Relaxed surfaces of Gd2Mo3O12 (Pba2)

Miller indices refer to the conventional cell with roughly a = 10.4 Å, b = 10.4 Å, c = 10.7 Å. A slab's termination, or an adsorbate's site, needn't be the most stable one. Unless it was free, the lattice is the bulk crystal's, which may come from another functional.

A (001) slab (8 Gd, 12 Mo and 48 O atoms), relaxed in r2SCAN with the first 20 atoms held:
68
Lattice="10.4042 0 0 0 10.4427 0 0 0 26.4999" pbc="T T F"
O 6.713 1.903 12.205
O 1.511 3.319 12.205
O 8.893 7.124 12.205
O 3.691 8.54 12.205
O 3.922 1.785 12.255
O 9.124 3.436 12.255
O 1.28 7.006 12.255
O 6.482 8.658 12.255
Mo 2.686 2.533 13.258
Mo 7.888 2.688 13.258
Mo 2.516 7.755 13.258
Mo 7.719 7.909 13.258
O 1.91 1.305 14.257
O 8.64 1.506 14.324
O 3.438 3.715 14.324
O 7.112 3.916 14.257
O 3.292 6.527 14.257
O 6.967 6.727 14.324
O 1.764 8.937 14.324
O 8.495 9.137 14.257
O 2.04 0.045 7.661
O 7.242 5.177 7.662
O 3.16 5.266 7.66
O 8.362 10.398 7.661
Mo 8.28 0.06 9.342
Mo 3.078 5.161 9.342
Mo 7.326 5.282 9.343
Mo 2.124 10.382 9.343
O 6.506 0.004 9.831
O 8.931 1.651 9.844
O 3.729 3.57 9.843
O 1.304 5.217 9.831
O 9.1 5.225 9.83
O 6.676 6.872 9.845
O 1.474 8.791 9.844
O 3.898 10.438 9.83
O 1.286 1.357 10.031
O 6.489 3.863 10.031
O 3.916 6.579 10.029
O 9.118 9.085 10.029
Gd 5.254 1.952 10.462
Gd 0.052 3.269 10.462
Gd 10.352 7.173 10.462
Gd 5.15 8.49 10.462
Gd 8.459 0.032 16.053
Gd 3.257 5.189 16.053
Gd 7.147 5.254 16.053
Gd 1.945 10.41 16.053
O 6.576 1.306 16.44
O 1.374 3.915 16.44
O 9.03 6.527 16.44
O 3.828 9.137 16.439
O 0.012 1.307 16.686
O 3.579 1.465 16.72
O 8.781 3.755 16.72
O 5.214 3.913 16.686
O 5.19 6.529 16.687
O 1.622 6.687 16.719
O 6.824 8.977 16.719
O 10.392 9.135 16.686
Mo 5.174 2.137 17.172
Mo 10.376 3.084 17.172
Mo 0.027 7.358 17.171
Mo 5.23 8.305 17.171
O 5.334 2.052 18.848
O 0.131 3.17 18.848
O 10.273 7.273 18.848
O 5.071 8.392 18.848

A (110) slab (16 Gd, 24 Mo and 96 O atoms), relaxed in r2SCAN with the first 78 atoms held:
136
Lattice="10.7115 0 0 0 14.741 0 0 0 32.9432" pbc="T T F"
O 8.913 2.327 12.355
O 8.981 9.737 12.599
Mo 7.915 3.745 12.672
O 4.644 5.057 12.73
O 4.792 1.722 12.772
O 4.644 9.793 12.843
O 4.792 13.128 12.801
Mo 7.915 11.105 12.901
O 8.981 5.113 12.973
O 8.913 12.523 13.218
O 0.511 1.052 13.683
O 0.511 8.325 13.78
O 6.861 3.472 14.058
O 2.346 5.932 14.125
Gd 0.014 6.002 14.142
Mo 4.092 5.824 14.211
O 0.624 11.147 14.164
Gd 0.014 13.445 14.215
O 6.911 10.763 14.305
O 2.346 13.462 14.284
Mo 4.092 13.377 14.392
O 4.792 7.417 14.454
O 0.204 3.739 14.754
O 2.755 2.47 14.862
Mo 1.024 9.616 14.924
Mo 1.024 2.2 14.969
Gd 5.095 2.414 15.025
O 8.913 7.002 15.06
Gd 5.095 9.673 15.137
O 8.981 14.617 15.099
O 4.644 0.12 15.154
O 2.755 9.51 15.194
O 4.577 12.026 15.48
O 4.577 4.742 15.565
O 6.911 1.585 16.119
O 6.861 8.709 16.199
O 0.624 6.06 16.44
Mo 7.915 0.182 16.466
O 0.624 1.446 16.503
Mo 7.915 7.324 16.477
O 0.204 9.406 16.464
O 0.204 12.841 16.48
O 6.861 13.538 16.744
O 6.911 5.921 16.825
O 4.577 2.765 17.378
O 4.577 10.221 17.463
O 2.755 12.738 17.749
O 4.644 7.387 17.789
O 8.981 7.631 17.844
Gd 5.095 12.575 17.806
O 8.913 0.505 17.883
Gd 5.095 5.093 17.918
Mo 1.024 5.307 17.974
Mo 1.024 12.632 18.019
O 2.755 5.037 18.081
O 0.204 3.768 18.189
O 4.792 0.09 18.49
Mo 4.092 8.871 18.551
O 6.911 11.485 18.638
Mo 4.092 1.682 18.733
Gd 0.014 8.803 18.729
O 2.346 8.786 18.659
Gd 0.014 1.505 18.801
O 2.346 1.575 18.818
O 0.624 11.101 18.779
O 6.861 4.035 18.885
O 0.511 13.923 19.163
O 0.511 6.455 19.261
O 8.913 9.725 19.725
O 8.981 2.394 19.97
Mo 7.915 11.142 20.042
O 4.792 9.119 20.143
O 4.644 12.455 20.1
O 4.644 2.449 20.213
O 4.792 5.785 20.171
Mo 7.915 3.762 20.271
O 8.981 12.511 20.344
O 8.913 5.18 20.588
O 7.273 1.209 8.037
O 0.272 5.798 9.014
O 0.856 13.25 9.114
Mo 7.489 0.521 9.575
O 6.823 13.572 9.585
O 9.255 0.625 10.043
O 4.628 10.278 10.07
O 4.405 3.068 10.157
O 2.712 5.457 10.396
O 4.326 14.722 10.351
Mo 0.937 5.343 10.507
Gd 4.95 5.14 10.571
Mo 1.079 12.556 10.639
Gd 5.116 12.594 10.597
O 6.52 1.424 10.727
O 0.235 10.955 10.754
O 4.889 7.53 10.937
O 2.802 12.27 10.868
O 0.418 3.707 10.953
Mo 4.155 1.565 11.127
O 2.39 1.586 11.34
O 6.951 4.308 11.28
O 2.369 8.926 11.318
Mo 4.151 9.114 11.286
Gd 0.074 1.398 11.374
O 6.879 11.401 11.523
Gd 0.157 8.919 11.606
O 0.338 6.579 11.746
O 0.468 13.754 11.886
O 0.468 8.493 21.057
O 0.338 0.927 21.197
Gd 0.157 13.329 21.337
O 6.879 10.846 21.42
O 2.39 5.921 21.603
Gd 0.074 6.109 21.569
O 2.369 13.321 21.626
O 6.951 3.199 21.663
Mo 4.151 13.134 21.658
Mo 4.155 5.941 21.816
O 0.418 3.799 21.992
O 4.89 14.718 22.006
O 2.802 9.978 22.075
O 6.521 6.083 22.214
O 0.235 11.292 22.189
Mo 1.079 9.692 22.304
Gd 5.116 9.653 22.346
Mo 0.937 2.163 22.437
Gd 4.951 2.367 22.372
O 2.712 2.05 22.548
O 4.327 7.525 22.592
O 4.406 4.439 22.787
O 9.255 6.88 22.901
O 4.628 11.97 22.874
Mo 7.488 6.985 23.367
O 6.824 8.675 23.358
O 0.856 8.998 23.829
O 0.273 1.707 23.929
O 7.272 6.296 24.905

A (111) slab (16 Gd, 24 Mo and 96 O atoms), relaxed in r2SCAN with the first 48 atoms held:
136
Lattice="14.741 0 0 -7.3433 13.0023 0 0 0 27.2792" pbc="T T F"
O -0.019 7.649 11.684
Mo 3.653 11.231 11.986
O 3.63 1.752 12.16
O 7.278 7.13 12.177
Mo -3.707 11.102 12.175
Gd 4.984 7.574 12.327
O 5.071 12.234 12.291
Mo 2.091 2.55 12.448
O 10.112 6.891 12.408
Gd -2.275 7.511 12.419
Gd 13.336 1.289 12.497
Mo 9.507 2.524 12.486
O 2.656 6.842 12.478
O 3.926 9.578 12.531
O -2.339 12.151 12.531
Gd 5.893 1.248 12.557
O -3.365 9.479 12.763
O 2.285 11.939 12.839
O 11.038 1.764 12.885
O -5.125 11.744 13.002
O 8.216 1.453 13.137
O 0.943 1.397 13.217
O 9.401 4.102 13.244
O 2.361 3.914 13.517
O -1.388 3.25 13.762
O 5.823 3.16 13.893
O -2.823 5.766 14.042
O 4.633 5.815 13.971
O 0.011 5.636 14.348
O -1.312 8.364 14.295
O 5.812 8.451 14.257
O 0.396 10.7 14.52
Gd 9.564 5.998 14.617
O 7.522 10.734 14.59
O 13.689 0.381 14.694
Mo -1.473 4.75 14.663
Gd 2.305 5.935 14.709
O 8.601 8.055 14.744
O 6.416 0.326 14.774
Mo 5.715 4.647 14.812
O 1.477 8.051 14.838
Gd 1.396 12.713 14.791
Gd -6.047 12.672 14.85
O 7.308 5.361 15.009
Mo 0.074 9.075 15.121
Mo 7.215 9.081 15.112
O 3.594 0.201 15.155
O 3.659 12.523 15.403
O -3.27 9.549 7.929
O -1.81 7.11 8.01
O 5.559 7.205 7.956
O 4.145 9.65 7.963
O 5.78 0.191 8.098
O 13.335 0.216 8.116
O 7.246 9.478 8.193
O 0.876 1.934 8.259
O 8.002 1.96 8.274
O -0.18 9.392 8.468
O 1.043 12.114 8.476
Mo 5.627 8.786 8.584
O -6.158 12.093 8.551
Mo -1.838 8.686 8.657
Gd 2.071 10.196 8.662
O 11.087 4.22 8.842
O -0.716 4.363 8.847
O 6.665 4.531 8.774
Gd -5.289 10.12 8.755
Mo 7.255 0.438 8.896
Mo 0.076 0.452 8.906
Gd 1.511 3.907 8.895
Gd 8.849 3.865 8.903
O 3.777 3.917 9.009
Mo -2.173 4.293 9.845
Mo 5.292 4.336 9.871
O 1.491 5.906 9.969
O 8.784 5.787 10.126
O 2.236 8.614 10.244
O 3.219 11.256 10.275
O -2.258 8.525 10.374
O 5.505 8.646 10.358
O 9.004 8.639 10.398
O -4.091 11.063 10.451
O 6.942 0.52 10.653
O -0.215 0.605 10.659
O 9.294 2.744 10.752
O 12.685 2.836 10.822
O 5 5.78 10.831
O 1.369 3.149 10.956
O 5.767 3.065 10.984
O -2.222 5.634 10.985
Mo 1.564 7.242 11.103
Mo 8.768 7.128 11.256
Mo 5.122 0.026 15.98
Mo 12.522 0.101 16.027
O 8.901 1.578 16.182
O 1.193 1.51 16.328
O 4.978 4.176 16.342
O 1.559 4.315 16.331
O 9.547 4.3 16.266
O -1.718 4.443 16.376
O 10.694 6.817 16.433
O 3.409 6.598 16.618
O -2.057 11.409 16.636
O -0.326 9.12 16.838
O 6.781 9.09 16.826
O -5.588 11.566 16.792
O 12.285 1.631 16.854
O 1.386 11.794 16.89
O 5.846 11.922 17.144
O 5.264 1.184 17.298
Mo 9.018 2.954 17.268
Mo 1.416 2.906 17.372
O 7.429 3.274 18.032
Mo -3.751 6.878 18.188
O 2.937 2.796 18.278
Gd 5.162 3.256 18.314
Gd 12.485 3.406 18.252
O -0.021 3.075 18.434
Mo 3.73 6.722 18.373
Gd -1.641 10.094 18.427
O 10.297 2.736 18.467
Gd 5.711 10.101 18.511
O -2.534 8.132 18.592
Mo -5.46 11.47 18.569
Mo 1.798 11.538 18.598
O 3.449 10.807 18.745
O 11.645 5.32 18.822
O 4.769 8.132 18.761
O 4.579 5.244 18.983
O 9.528 7.228 18.972
O -3.837 10.79 18.965
O 1.83 0.066 19.155
O 2.25 6.87 19.184
O 7.8 10.619 19.205
O 9.184 0.071 19.332
O 0.358 10.662 19.293
